Relaxed structures from a DFT study of Sb on Rh's site at the 1/2⟨110⟩ 60° dislocation in Rh (Fm-3m)

They can include metastable forms and reference structures, such as a clean host or a free molecule. Learned potentials proposed many of the starting structures, and made any amorphous part.

The defect in the dipole's cell (Rh629Sb), relaxed in PBEsol with the first 429 atoms held:
630
Lattice="40.6923 0 -0.6684 1.2043 26.2167 0.6924 0 0 8.0214" pbc="T T T"
Rh 19.523 1.009 -0.283
Rh 21.156 3.115 -0.21
Rh 19.806 7.525 -0.113
Rh 23.121 18.385 0.141
Rh 27.5 18.365 0.097
Rh 2.021 7.829 0.24
Rh 25.531 20.588 0.215
Rh 30.449 20.615 0.274
Rh 27.092 22.721 0.34
Rh 22.22 22.829 0.285
Rh 23.88 24.935 0.37
Rh 31.973 22.773 0.484
Rh 35.343 20.712 0.672
Rh 36.815 22.917 0.705
Rh 2.701 1.299 0.774
Rh 40.088 20.876 0.786
Rh 41.566 23.092 0.764
Rh 7.524 1.367 0.937
Rh 4.237 3.482 0.891
Rh 40.325 14.306 0.942
Rh 38.699 18.637 0.91
Rh 17.13 1.117 1.041
Rh 12.33 1.321 1.006
Rh 9.119 3.534 1.036
Rh 37.264 16.377 1.008
Rh 21.91 0.917 1.071
Rh 18.78 3.206 1.115
Rh 13.991 3.427 1.091
Rh 5.761 5.64 1.101
Rh 34.191 18.426 1.138
Rh 20.435 5.313 1.179
Rh 15.682 5.508 1.171
Rh 10.679 5.668 1.161
Rh 17.535 7.624 1.223
Rh 13.092 7.872 1.235
Rh 8.712 7.89 1.279
Rh 19.139 9.757 1.275
Rh 14.644 9.988 1.295
Rh 10.167 10.113 1.344
Rh 20.701 11.896 1.32
Rh 16.198 12.118 1.341
Rh 4.257 7.856 1.431
Rh 5.706 10.07 1.444
Rh 7.198 12.293 1.428
Rh 11.697 12.292 1.371
Rh 22.263 14.033 1.359
Rh 17.765 14.255 1.383
Rh 13.247 14.443 1.402
Rh 8.709 14.504 1.432
Rh 23.808 16.174 1.398
Rh 19.325 16.389 1.43
Rh 14.805 16.59 1.442
Rh 29.72 18.397 1.384
Rh 2.382 25.305 1.436
Rh 2.685 12.212 1.54
Rh 4.172 14.444 1.496
Rh 1.112 16.556 1.548
Rh 5.676 16.668 1.478
Rh 10.244 16.691 1.451
Rh 25.307 18.332 1.461
Rh 20.916 18.511 1.486
Rh 16.405 18.732 1.489
Rh 2.59 18.792 1.498
Rh 7.199 18.879 1.478
Rh 11.812 18.861 1.483
Rh 22.987 20.644 1.546
Rh 18.137 20.854 1.539
Rh 4.077 21.012 1.474
Rh 13.427 21.012 1.526
Rh 8.749 21.069 1.501
Rh 5.6 23.218 1.488
Rh 7.151 25.407 1.544
Rh 1.209 9.975 1.613
Rh 28.017 20.592 1.568
Rh 24.642 22.739 1.644
Rh 19.818 22.943 1.608
Rh 15.054 23.141 1.586
Rh 10.326 23.24 1.551
Rh 11.919 25.398 1.622
Rh 32.883 20.661 1.745
Rh 29.538 22.744 1.726
Rh 26.279 24.889 1.735
Rh 21.478 25.03 1.687
Rh 16.687 25.248 1.658
Rh 34.413 22.821 1.972
Rh 0.304 1.219 2.051
Rh 1.797 3.434 2.077
Rh 37.731 20.793 2.1
Rh 39.194 23.009 2.075
Rh 40.692 25.222 2.07
Rh 5.11 1.342 2.204
Rh 40.986 18.722 2.196
Rh 9.931 1.367 2.315
Rh 6.673 3.512 2.323
Rh 3.327 5.594 2.303
Rh 41.111 12.137 2.288
Rh 39.531 16.474 2.272
Rh 36.434 18.532 2.334
Rh 19.523 1.009 2.391
Rh 14.732 1.227 2.363
Rh 16.392 3.313 2.441
Rh 11.568 3.517 2.406
Rh 21.156 3.115 2.464
Rh 18.073 5.403 2.511
Rh 13.223 5.612 2.504
Rh 8.193 5.663 2.482
Rh 19.806 7.525 2.561
Rh 15.296 7.746 2.563
Rh 10.905 7.923 2.589
Rh 16.886 9.868 2.619
Rh 31.955 18.4 2.62
Rh 6.492 7.859 2.666
Rh 7.936 10.096 2.723
Rh 12.404 10.082 2.652
Rh 18.446 12.002 2.666
Rh 13.949 12.223 2.691
Rh 9.446 12.31 2.731
Rh 20.013 14.139 2.709
Rh 15.511 14.36 2.73
Rh 4.946 12.263 2.812
Rh 6.442 14.485 2.795
Rh 10.978 14.492 2.751
Rh 21.568 16.268 2.755
Rh 17.072 16.499 2.775
Rh 3.393 16.621 2.843
Rh 7.96 16.694 2.798
Rh 12.528 16.655 2.783
Rh 23.121 18.385 2.815
Rh 27.5 18.365 2.771
Rh 18.676 18.633 2.826
Rh 4.893 18.845 2.82
Rh 14.114 18.809 2.823
Rh 9.506 18.885 2.816
Rh 1.739 20.95 2.801
Rh 6.413 21.054 2.822
Rh 3.238 23.165 2.794
Rh 4.764 25.371 2.82
Rh 2.021 7.829 2.913
Rh 3.464 10.04 2.855
Rh 1.901 14.385 2.884
Rh 25.531 20.588 2.889
Rh 30.449 20.615 2.948
Rh 20.527 20.749 2.879
Rh 15.775 20.943 2.871
Rh 11.086 21.055 2.852
Rh 17.43 23.051 2.935
Rh 7.963 23.243 2.859
Rh 12.687 23.206 2.908
Rh 9.538 25.418 2.928
Rh 27.092 22.721 3.014
Rh 22.22 22.829 2.959
Rh 23.88 24.935 3.044
Rh 19.08 25.14 3.009
Rh 14.3 25.339 2.979
Rh 31.973 22.773 3.157
Rh 35.343 20.712 3.346
Rh 2.701 1.299 3.447
Rh 36.815 22.917 3.379
Rh 41.566 23.092 3.438
Rh 40.088 20.876 3.459
Rh 7.524 1.367 3.611
Rh 4.237 3.482 3.565
Rh 40.325 14.306 3.616
Rh 38.699 18.637 3.584
Rh 21.91 0.917 3.744
Rh 17.13 1.117 3.714
Rh 12.33 1.321 3.679
Rh 9.119 3.534 3.71
Rh 37.264 16.377 3.682
Rh 18.78 3.206 3.788
Rh 13.991 3.427 3.765
Rh 15.682 5.508 3.845
Rh 5.761 5.64 3.775
Rh 10.679 5.668 3.835
Rh 34.191 18.426 3.811
Rh 20.435 5.313 3.852
Rh 17.535 7.624 3.897
Rh 13.092 7.872 3.909
Rh 19.139 9.757 3.949
Rh 8.712 7.89 3.953
Rh 14.644 9.988 3.969
Rh 10.167 10.113 4.018
Rh 20.7 11.896 3.994
Rh 16.198 12.118 4.015
Rh 11.697 12.292 4.044
Rh 22.263 14.033 4.033
Rh 4.257 7.856 4.105
Rh 5.706 10.07 4.117
Rh 7.198 12.293 4.102
Rh 17.765 14.255 4.057
Rh 13.247 14.443 4.076
Rh 8.709 14.504 4.106
Rh 23.808 16.174 4.072
Rh 19.325 16.389 4.104
Rh 14.805 16.59 4.116
Rh 10.244 16.691 4.125
Rh 25.307 18.332 4.135
Rh 29.72 18.397 4.058
Rh 4.077 21.012 4.148
Rh 2.382 25.305 4.11
Rh 2.685 12.212 4.213
Rh 4.172 14.444 4.17
Rh 1.112 16.556 4.222
Rh 5.676 16.668 4.152
Rh 20.916 18.511 4.16
Rh 16.405 18.732 4.162
Rh 2.59 18.792 4.172
Rh 7.199 18.879 4.152
Rh 11.812 18.861 4.156
Rh 22.987 20.644 4.22
Rh 28.017 20.592 4.242
Rh 18.137 20.854 4.213
Rh 13.427 21.012 4.2
Rh 8.749 21.069 4.175
Rh 5.6 23.218 4.161
Rh 10.326 23.24 4.225
Rh 7.151 25.407 4.217
Rh 1.209 9.975 4.286
Rh 24.642 22.739 4.318
Rh 19.818 22.943 4.282
Rh 15.054 23.141 4.26
Rh 16.687 25.248 4.332
Rh 11.919 25.398 4.295
Rh 32.883 20.661 4.419
Rh 29.538 22.744 4.4
Rh 26.279 24.889 4.408
Rh 21.478 25.03 4.36
Rh 34.413 22.821 4.646
Rh 0.304 1.219 4.725
Rh 39.194 23.009 4.749
Rh 40.692 25.222 4.744
Rh 1.797 3.434 4.751
Rh 37.731 20.793 4.774
Rh 5.11 1.342 4.877
Rh 39.531 16.474 4.946
Rh 40.986 18.722 4.87
Rh 14.732 1.227 5.036
Rh 9.931 1.367 4.989
Rh 6.672 3.512 4.996
Rh 3.327 5.594 4.977
Rh 41.111 12.137 4.962
Rh 36.434 18.532 5.008
Rh 19.523 1.009 5.065
Rh 21.156 3.115 5.138
Rh 16.392 3.313 5.115
Rh 11.568 3.517 5.079
Rh 18.073 5.403 5.184
Rh 13.223 5.612 5.177
Rh 8.193 5.663 5.156
Rh 19.806 7.525 5.234
Rh 15.296 7.746 5.237
Rh 6.492 7.859 5.34
Rh 10.905 7.923 5.263
Rh 16.886 9.868 5.293
Rh 12.404 10.082 5.325
Rh 18.446 12.002 5.34
Rh 31.955 18.4 5.294
Rh 7.936 10.096 5.397
Rh 13.949 12.223 5.365
Rh 9.446 12.31 5.404
Rh 20.013 14.139 5.382
Rh 15.511 14.36 5.403
Rh 10.978 14.492 5.425
Rh 21.568 16.268 5.429
Rh 17.072 16.499 5.448
Rh 27.5 18.365 5.445
Rh 3.464 10.04 5.529
Rh 4.946 12.263 5.486
Rh 6.442 14.485 5.469
Rh 3.393 16.621 5.517
Rh 7.96 16.694 5.472
Rh 12.528 16.655 5.456
Rh 23.121 18.385 5.488
Rh 18.676 18.633 5.5
Rh 4.893 18.845 5.494
Rh 14.114 18.809 5.497
Rh 9.506 18.885 5.49
Rh 1.739 20.95 5.475
Rh 15.775 20.943 5.544
Rh 6.413 21.054 5.496
Rh 11.086 21.055 5.526
Rh 3.238 23.165 5.468
Rh 7.963 23.243 5.533
Rh 4.764 25.371 5.494
Rh 2.021 7.829 5.587
Rh 1.901 14.385 5.557
Rh 25.531 20.588 5.563
Rh 30.449 20.615 5.622
Rh 20.527 20.749 5.552
Rh 22.22 22.829 5.633
Rh 17.43 23.051 5.608
Rh 12.687 23.206 5.582
Rh 9.538 25.418 5.602
Rh 27.091 22.721 5.688
Rh 23.88 24.935 5.718
Rh 19.08 25.14 5.682
Rh 14.3 25.339 5.653
Rh 31.973 22.773 5.831
Rh 35.343 20.712 6.02
Rh 2.701 1.299 6.121
Rh 40.088 20.876 6.133
Rh 36.815 22.917 6.052
Rh 41.566 23.092 6.112
Rh 4.237 3.482 6.239
Rh 7.524 1.367 6.284
Rh 40.325 14.306 6.29
Rh 38.699 18.637 6.258
Rh 21.91 0.917 6.418
Rh 17.13 1.117 6.388
Rh 12.33 1.321 6.353
Rh 13.991 3.427 6.438
Rh 9.119 3.534 6.383
Rh 5.761 5.64 6.449
Rh 37.264 16.377 6.356
Rh 18.78 3.206 6.462
Rh 20.435 5.313 6.526
Rh 15.682 5.508 6.518
Rh 10.679 5.668 6.509
Rh 34.191 18.426 6.485
Rh 17.535 7.624 6.571
Rh 8.712 7.89 6.627
Rh 13.092 7.872 6.583
Rh 19.139 9.757 6.622
Rh 14.644 9.988 6.643
Rh 10.167 10.113 6.691
Rh 20.701 11.896 6.667
Rh 16.198 12.118 6.689
Rh 11.697 12.292 6.718
Rh 22.263 14.033 6.706
Rh 17.765 14.255 6.731
Rh 23.808 16.174 6.746
Rh 29.72 18.397 6.731
Rh 4.257 7.856 6.778
Rh 5.706 10.071 6.791
Rh 7.198 12.293 6.775
Rh 4.172 14.444 6.843
Rh 13.247 14.443 6.75
Rh 8.709 14.504 6.78
Rh 19.325 16.389 6.778
Rh 14.805 16.59 6.79
Rh 5.676 16.668 6.826
Rh 10.244 16.691 6.799
Rh 25.307 18.332 6.808
Rh 20.916 18.511 6.834
Rh 16.405 18.732 6.836
Rh 2.59 18.792 6.846
Rh 7.199 18.879 6.826
Rh 11.812 18.861 6.83
Rh 4.077 21.012 6.821
Rh 8.749 21.069 6.848
Rh 5.6 23.218 6.835
Rh 2.382 25.305 6.784
Rh 2.685 12.212 6.887
Rh 1.112 16.556 6.895
Rh 22.987 20.644 6.893
Rh 28.017 20.592 6.915
Rh 18.137 20.854 6.886
Rh 13.427 21.012 6.874
Rh 15.054 23.141 6.934
Rh 10.326 23.24 6.898
Rh 7.151 25.407 6.891
Rh 1.209 9.975 6.96
Rh 24.642 22.739 6.991
Rh 19.818 22.943 6.956
Rh 21.478 25.03 7.035
Rh 16.687 25.248 7.006
Rh 11.919 25.398 6.969
Rh 32.883 20.661 7.092
Rh 29.538 22.743 7.074
Rh 26.279 24.889 7.082
Rh 34.413 22.821 7.319
Rh 0.304 1.219 7.398
Rh 1.797 3.434 7.424
Rh 37.731 20.793 7.447
Rh 39.194 23.009 7.422
Rh 40.692 25.222 7.417
Rh 40.986 18.722 7.544
Rh 5.11 1.342 7.551
Rh 41.111 12.137 7.635
Rh 39.531 16.474 7.62
Rh 14.732 1.227 7.71
Rh 9.931 1.367 7.662
Rh 6.672 3.512 7.67
Rh 3.327 5.594 7.651
Rh 36.434 18.532 7.681
Rh 16.392 3.313 7.788
Rh 11.568 3.517 7.753
Rh 8.193 5.663 7.829
Rh 18.073 5.403 7.858
Rh 13.223 5.612 7.851
Rh 15.296 7.746 7.911
Rh 10.905 7.924 7.936
Rh 6.492 7.859 8.014
Rh 16.886 9.868 7.967
Rh 12.404 10.082 7.999
Rh 18.446 12.002 8.014
Rh 13.949 12.223 8.038
Rh 31.955 18.4 7.967
Rh 7.936 10.096 8.07
Rh 9.446 12.31 8.078
Rh 20.013 14.139 8.057
Rh 15.511 14.36 8.078
Rh 6.442 14.485 8.143
Rh 10.978 14.492 8.1
Rh 21.568 16.268 8.102
Rh 17.072 16.499 8.123
Rh 7.96 16.694 8.146
Rh 12.528 16.655 8.131
Rh 1.739 20.95 8.149
Rh 3.238 23.165 8.142
Rh 3.464 10.04 8.202
Rh 4.946 12.263 8.16
Rh 1.901 14.385 8.232
Rh 3.393 16.621 8.191
Rh 18.676 18.633 8.174
Rh 4.893 18.845 8.168
Rh 14.114 18.809 8.171
Rh 9.506 18.885 8.164
Rh 20.527 20.749 8.227
Rh 15.775 20.943 8.219
Rh 6.413 21.054 8.171
Rh 11.086 21.055 8.2
Rh 7.963 23.243 8.207
Rh 4.764 25.371 8.168
Rh 17.43 23.051 8.283
Rh 12.687 23.206 8.256
Rh 14.3 25.339 8.327
Rh 9.538 25.418 8.276
Rh 19.08 25.14 8.357
Rh 39.643 9.879 -0.3
Rh 29.057 0.842 -0.17
Rh 24.288 0.856 -0.247
Rh 25.878 3.012 -0.177
Rh 22.78 5.243 -0.15
Rh 38.213 7.617 -0.202
Rh 35.108 9.704 -0.174
Rh 36.584 11.952 -0.236
Rh 33.527 14.05 -0.165
Rh 33.833 0.94 -0.059
Rh 30.609 3.025 -0.113
Rh 35.34 3.159 -0.057
Rh 27.45 5.181 -0.126
Rh 32.149 5.202 -0.114
Rh 36.82 5.378 -0.078
Rh 24.389 7.396 -0.106
Rh 28.97 7.375 -0.118
Rh 33.662 7.465 -0.141
Rh 25.963 9.565 -0.075
Rh 30.523 9.628 -0.117
Rh 21.404 9.667 -0.066
Rh 27.501 11.754 -0.056
Rh 32.039 11.823 -0.12
Rh 38.602 1.123 0.007
Rh 40.091 3.337 0.003
Rh 22.963 11.814 -0.026
Rh 24.513 13.965 0.006
Rh 29.011 13.972 -0.049
Rh 26.044 16.143 0.033
Rh 28.683 24.886 0.438
Rh 33.51 24.952 0.602
Rh 0.87 5.543 0.703
Rh 38.303 25.129 0.701
Rh 40.473 7.723 1.048
Rh 38.847 12.044 1.031
Rh 26.672 0.836 1.121
Rh 23.52 3.049 1.141
Rh 37.378 9.782 1.109
Rh 35.793 14.118 1.095
Rh 31.447 0.879 1.229
Rh 28.229 2.993 1.188
Rh 25.119 5.2 1.197
Rh 29.768 5.161 1.228
Rh 34.477 5.301 1.249
Rh 22.093 7.448 1.227
Rh 26.691 7.369 1.235
Sb 31.314 7.402 1.231
Rh 35.931 7.535 1.186
Rh 32.84 9.673 1.205
Rh 34.321 11.89 1.164
Rh 31.266 13.997 1.238
Rh 32.747 16.217 1.196
Rh 36.214 1.03 1.312
Rh 32.976 3.076 1.256
Rh 37.712 3.245 1.306
Rh 39.176 5.461 1.282
Rh 23.68 9.602 1.267
Rh 28.247 9.564 1.252
Rh 25.231 11.765 1.299
Rh 29.766 11.784 1.256
Rh 26.763 13.947 1.32
Rh 28.274 16.163 1.327
Rh 31.099 24.911 1.845
Rh 35.907 25.032 1.999
Rh 24.288 0.856 2.427
Rh 39.643 9.879 2.373
Rh 36.584 11.951 2.441
Rh 38.06 14.213 2.351
Rh 35.004 16.281 2.438
Rh 29.058 0.842 2.506
Rh 25.878 3.012 2.5
Rh 22.78 5.243 2.523
Rh 27.449 5.182 2.55
Rh 38.213 7.618 2.471
Rh 35.109 9.704 2.501
Rh 33.527 14.049 2.512
Rh 33.833 0.94 2.613
Rh 30.61 3.025 2.563
Rh 35.34 3.159 2.617
Rh 32.151 5.2 2.596
Rh 36.82 5.378 2.596
Rh 24.389 7.395 2.567
Rh 28.968 7.375 2.592
Rh 33.659 7.465 2.566
Rh 25.963 9.565 2.599
Rh 30.521 9.628 2.59
Rh 21.404 9.667 2.607
Rh 22.963 11.814 2.647
Rh 27.5 11.754 2.618
Rh 32.039 11.823 2.556
Rh 29.011 13.971 2.623
Rh 30.506 16.188 2.607
Rh 38.602 1.123 2.68
Rh 40.091 3.337 2.677
Rh 24.513 13.966 2.68
Rh 26.044 16.143 2.707
Rh 28.684 24.886 3.112
Rh 33.509 24.952 3.276
Rh 0.87 5.543 3.377
Rh 38.303 25.129 3.375
Rh 40.473 7.723 3.723
Rh 38.847 12.045 3.705
Rh 26.671 0.836 3.795
Rh 23.52 3.049 3.815
Rh 37.38 9.784 3.782
Rh 34.312 11.872 3.838
Rh 35.794 14.119 3.769
Rh 31.445 0.877 3.903
Rh 28.245 3.01 3.862
Rh 32.984 3.069 3.937
Rh 25.116 5.198 3.871
Rh 29.797 5.199 3.903
Rh 34.48 5.3 3.927
Rh 22.094 7.448 3.902
Rh 26.681 7.371 3.916
Rh 31.316 7.41 3.922
Rh 35.94 7.532 3.864
Rh 23.679 9.603 3.94
Rh 28.243 9.566 3.932
Rh 32.819 9.636 3.88
Rh 29.762 11.793 3.937
Rh 31.267 14 3.912
Rh 32.747 16.217 3.869
Rh 36.215 1.029 3.985
Rh 37.713 3.244 3.979
Rh 39.178 5.461 3.955
Rh 25.231 11.766 3.971
Rh 26.762 13.949 3.993
Rh 28.274 16.162 4.002
Rh 31.099 24.91 4.519
Rh 35.908 25.032 4.674
Rh 39.644 9.878 5.047
Rh 38.059 14.212 5.025
Rh 24.289 0.858 5.101
Rh 38.207 7.618 5.147
Rh 36.58 11.95 5.113
Rh 35.003 16.28 5.111
Rh 29.058 0.847 5.179
Rh 25.883 3.014 5.172
Rh 30.613 3.034 5.236
Rh 22.779 5.244 5.197
Rh 27.457 5.187 5.223
Rh 24.395 7.396 5.241
Rh 29.002 7.38 5.247
Rh 33.629 7.459 5.225
Rh 30.528 9.595 5.246
Rh 35.102 9.699 5.174
Rh 32.038 11.815 5.228
Rh 33.527 14.044 5.184
Rh 33.829 0.947 5.288
Rh 35.347 3.157 5.291
Rh 32.142 5.235 5.251
Rh 36.825 5.373 5.27
Rh 25.959 9.571 5.273
Rh 21.404 9.668 5.281
Rh 22.963 11.814 5.321
Rh 27.495 11.756 5.293
Rh 29.012 13.965 5.297
Rh 30.505 16.19 5.281
Rh 38.602 1.123 5.354
Rh 40.091 3.337 5.351
Rh 24.513 13.965 5.354
Rh 26.043 16.143 5.381
Rh 28.685 24.887 5.786
Rh 33.511 24.951 5.95
Rh 38.304 25.129 6.049
Rh 0.871 5.543 6.051
Rh 40.473 7.722 6.394
Rh 38.847 12.044 6.378
Rh 35.794 14.119 6.441
Rh 26.671 0.836 6.468
Rh 23.52 3.049 6.489
Rh 28.245 3.01 6.538
Rh 25.116 5.198 6.545
Rh 35.939 7.533 6.525
Rh 37.379 9.784 6.456
Rh 34.311 11.873 6.514
Rh 32.748 16.217 6.543
Rh 31.445 0.876 6.576
Rh 32.983 3.069 6.597
Rh 29.797 5.199 6.574
Rh 34.48 5.3 6.591
Rh 39.179 5.46 6.631
Rh 22.094 7.448 6.573
Rh 26.682 7.371 6.576
Rh 31.318 7.41 6.56
Rh 23.679 9.602 6.616
Rh 28.244 9.566 6.595
Rh 32.819 9.636 6.552
Rh 25.231 11.765 6.648
Rh 29.763 11.794 6.597
Rh 31.266 14.001 6.585
Rh 36.215 1.029 6.66
Rh 37.713 3.245 6.655
Rh 26.763 13.949 6.668
Rh 28.275 16.162 6.674
Rh 31.099 24.91 7.193
Rh 35.908 25.032 7.345
Rh 38.06 14.213 7.698
Rh 35.003 16.282 7.785
Rh 30.506 16.188 7.955

The defect in the perfect supercell (Rh242Sb), relaxed in PBEsol with the first 39 atoms held:
243
Lattice="20.8401 0 1.3369 11.5778 19.6482 1.3369 0 0 8.0214" pbc="T T T"
Rh 6.947 6.549 1.337
Rh 8.49 8.733 1.337
Rh 7.719 4.366 2.674
Rh 9.262 6.549 2.674
Rh 6.175 8.733 2.674
Rh 10.806 8.733 2.674
Rh 24.699 8.733 2.674
Rh 16.981 10.916 2.674
Rh 21.612 10.916 2.674
Rh 18.525 13.099 2.674
Rh 20.068 15.282 2.674
Rh 6.947 6.549 4.011
Rh 8.49 8.733 4.011
Rh 19.296 10.916 4.011
Rh 20.84 13.099 4.011
Rh 7.719 4.366 5.348
Rh 9.262 6.549 5.348
Rh 6.175 8.733 5.348
Rh 10.806 8.733 5.348
Rh 24.699 8.733 5.348
Rh 16.981 10.916 5.348
Rh 21.612 10.916 5.348
Rh 18.525 13.099 5.348
Rh 20.068 15.282 5.348
Rh 6.947 6.549 6.685
Rh 8.49 8.733 6.685
Rh 19.296 10.916 6.685
Rh 20.84 13.099 6.685
Rh 7.719 4.366 8.021
Rh 9.262 6.549 8.021
Rh 6.175 8.733 8.021
Rh 10.806 8.733 8.021
Rh 24.699 8.733 8.021
Rh 16.981 10.916 8.021
Rh 21.612 10.916 8.021
Rh 18.525 13.099 8.021
Rh 20.068 15.282 8.021
Rh 19.296 10.916 9.358
Rh 20.84 13.099 9.358
Rh 0.046 0 0.018
Rh 2.339 0 1.344
Rh 6.947 0 1.338
Rh 11.569 0 1.337
Rh 3.866 2.187 1.337
Rh 8.491 2.183 1.337
Rh 13.118 2.184 1.337
Rh 5.405 4.368 1.337
Rh 10.033 4.367 1.337
Rh 14.663 4.37 1.338
Rh 11.577 6.55 1.337
Rh 16.206 6.558 1.336
Rh 13.122 8.732 1.337
Rh 10.034 10.913 1.337
Rh 14.665 10.917 1.337
Rh 11.581 13.09 1.336
Rh 13.123 15.279 1.337
Rh 16.164 0.001 1.354
Rh 17.737 2.224 1.356
Rh 4.632 0 2.675
Rh 9.26 -0.001 2.675
Rh 13.871 0 2.68
Rh 18.525 0.001 2.69
Rh 1.547 2.183 2.674
Rh 6.179 2.184 2.674
Rh 10.802 2.185 2.673
Rh 15.429 2.188 2.68
Rh 20.07 2.184 2.675
Rh 3.089 4.368 2.674
Rh 12.347 4.368 2.673
Rh 16.973 4.387 2.681
Rh 21.614 4.369 2.673
Rh 4.632 6.55 2.674
Rh 13.89 6.553 2.674
Rh 18.525 6.557 2.673
Rh 23.157 6.551 2.675
Rh 15.436 8.735 2.675
Rh 20.069 8.735 2.674
Rh 7.718 10.914 2.674
Rh 12.351 10.914 2.675
Rh 26.242 10.914 2.674
Rh 9.261 13.091 2.673
Rh 13.896 13.095 2.673
Rh 23.154 13.097 2.674
Rh 27.786 13.093 2.676
Rh 10.813 15.261 2.679
Rh 15.44 15.28 2.672
Rh 24.694 15.279 2.675
Rh 29.329 15.271 2.675
Rh 30.888 17.424 2.691
Rh 12.357 17.46 2.679
Rh 16.985 17.464 2.674
Rh 21.61 17.464 2.674
Rh 26.232 17.461 2.675
Rh 2.338 0 4.005
Rh 6.949 0.001 4.01
Rh 11.577 0 4.01
Rh 16.2 0.004 4.01
Rh 3.866 2.187 4.01
Rh 8.491 2.184 4.011
Rh 13.114 2.189 4.01
Rh 17.746 2.19 4.012
Rh 5.406 4.368 4.011
Rh 10.034 4.367 4.011
Rh 14.657 4.372 4.011
Rh 19.295 4.369 4.011
Rh 11.576 6.551 4.011
Rh 16.208 6.551 4.011
Rh 20.841 6.551 4.011
Rh 13.12 8.734 4.011
Rh 17.752 8.736 4.011
Rh 22.384 8.734 4.011
Rh 10.035 10.912 4.011
Rh 14.666 10.914 4.011
Rh 23.927 10.916 4.011
Rh 11.579 13.098 4.011
Rh 16.21 13.097 4.011
Rh 25.47 13.097 4.012
Rh 13.13 15.277 4.011
Rh 17.753 15.281 4.011
Rh 22.381 15.281 4.011
Rh 27.013 15.28 4.01
Rh 14.673 17.459 4.011
Rh 19.297 17.464 4.011
Rh 23.921 17.461 4.011
Rh 28.558 17.463 4.013
Rh 11.588 19.644 4.012
Rh 0.045 -0.001 5.331
Rh 4.64 0.001 5.348
Rh 9.262 0 5.347
Rh 13.87 0 5.341
Rh 18.524 -0.001 5.332
Rh 1.555 2.188 5.347
Rh 6.177 2.184 5.348
Rh 10.802 2.184 5.348
Rh 15.43 2.188 5.342
Rh 20.07 2.185 5.346
Rh 3.093 4.37 5.347
Rh 12.347 4.368 5.349
Rh 16.974 4.387 5.342
Rh 21.614 4.369 5.349
Rh 4.633 6.552 5.348
Rh 13.89 6.553 5.348
Rh 18.526 6.557 5.348
Rh 23.157 6.552 5.347
Rh 15.436 8.734 5.346
Rh 20.069 8.735 5.347
Rh 7.718 10.914 5.348
Rh 12.351 10.914 5.347
Rh 26.243 10.915 5.348
Rh 9.262 13.092 5.348
Rh 13.897 13.095 5.348
Rh 23.155 13.098 5.347
Rh 27.786 13.098 5.348
Rh 10.814 15.262 5.341
Rh 15.44 15.281 5.349
Rh 24.698 15.281 5.347
Rh 29.332 15.279 5.348
Rh 12.358 17.46 5.341
Rh 16.985 17.464 5.348
Rh 21.608 17.465 5.348
Rh 26.24 17.466 5.348
Rh 30.881 17.459 5.347
Rh 2.33 0.002 6.685
Rh 6.947 0 6.685
Rh 11.569 0 6.685
Rh 16.163 0 6.667
Rh 3.864 2.185 6.684
Rh 8.49 2.183 6.684
Rh 13.118 2.184 6.684
Rh 17.739 2.224 6.667
Rh 5.405 4.368 6.685
Rh 10.032 4.367 6.685
Rh 14.664 4.37 6.685
Rh 19.298 4.378 6.684
Rh 11.577 6.55 6.685
Rh 16.206 6.558 6.686
Rh 20.841 6.556 6.683
Rh 13.122 8.732 6.685
Rh 17.753 8.736 6.685
Rh 22.385 8.735 6.685
Rh 10.034 10.913 6.685
Rh 14.665 10.916 6.685
Rh 23.928 10.916 6.684
Rh 11.581 13.091 6.686
Rh 16.21 13.098 6.684
Rh 25.47 13.097 6.684
Rh 13.124 15.279 6.684
Rh 17.753 15.281 6.684
Rh 22.382 15.281 6.684
Rh 27.013 15.28 6.685
Rh 14.669 17.464 6.685
Rh 19.296 17.466 6.685
Rh 23.921 17.461 6.685
Rh 28.558 17.464 6.684
Rh 4.64 0 8.021
Rh 9.262 0 8.021
Rh 13.879 -0.002 8.021
Sb 18.525 0 8.022
Rh 1.554 2.189 8.022
Rh 6.178 2.184 8.021
Rh 10.804 2.184 8.021
Rh 15.432 2.187 8.021
Rh 20.094 2.219 8.021
Rh 3.093 4.37 8.023
Rh 12.348 4.368 8.022
Rh 16.979 4.379 8.022
Rh 21.625 4.386 8.022
Rh 4.633 6.552 8.022
Rh 13.892 6.551 8.021
Rh 18.524 6.554 8.021
Rh 23.156 6.551 8.021
Rh 15.436 8.735 8.021
Rh 20.069 8.735 8.021
Rh 7.718 10.914 8.022
Rh 12.35 10.914 8.022
Rh 26.243 10.915 8.021
Rh 9.263 13.094 8.022
Rh 13.895 13.098 8.022
Rh 23.154 13.097 8.021
Rh 27.786 13.093 8.02
Rh 10.808 15.269 8.021
Rh 15.439 15.281 8.021
Rh 24.694 15.279 8.02
Rh 29.329 15.271 8.021
Rh 30.89 17.425 8.003
Rh 12.355 17.461 8.021
Rh 16.983 17.464 8.022
Rh 21.609 17.464 8.022
Rh 26.233 17.46 8.021
Rh 19.298 4.378 9.359
Rh 20.841 6.556 9.36
Rh 17.752 8.736 9.358
Rh 22.384 8.734 9.358
Rh 23.928 10.916 9.358
Rh 16.211 13.098 9.358
Rh 25.471 13.098 9.358
Rh 17.755 15.281 9.358
Rh 22.382 15.281 9.358
Rh 27.002 15.263 9.358
Rh 28.533 17.429 9.36
Rh 14.669 17.465 9.359
Rh 19.297 17.465 9.358
Rh 23.923 17.463 9.359
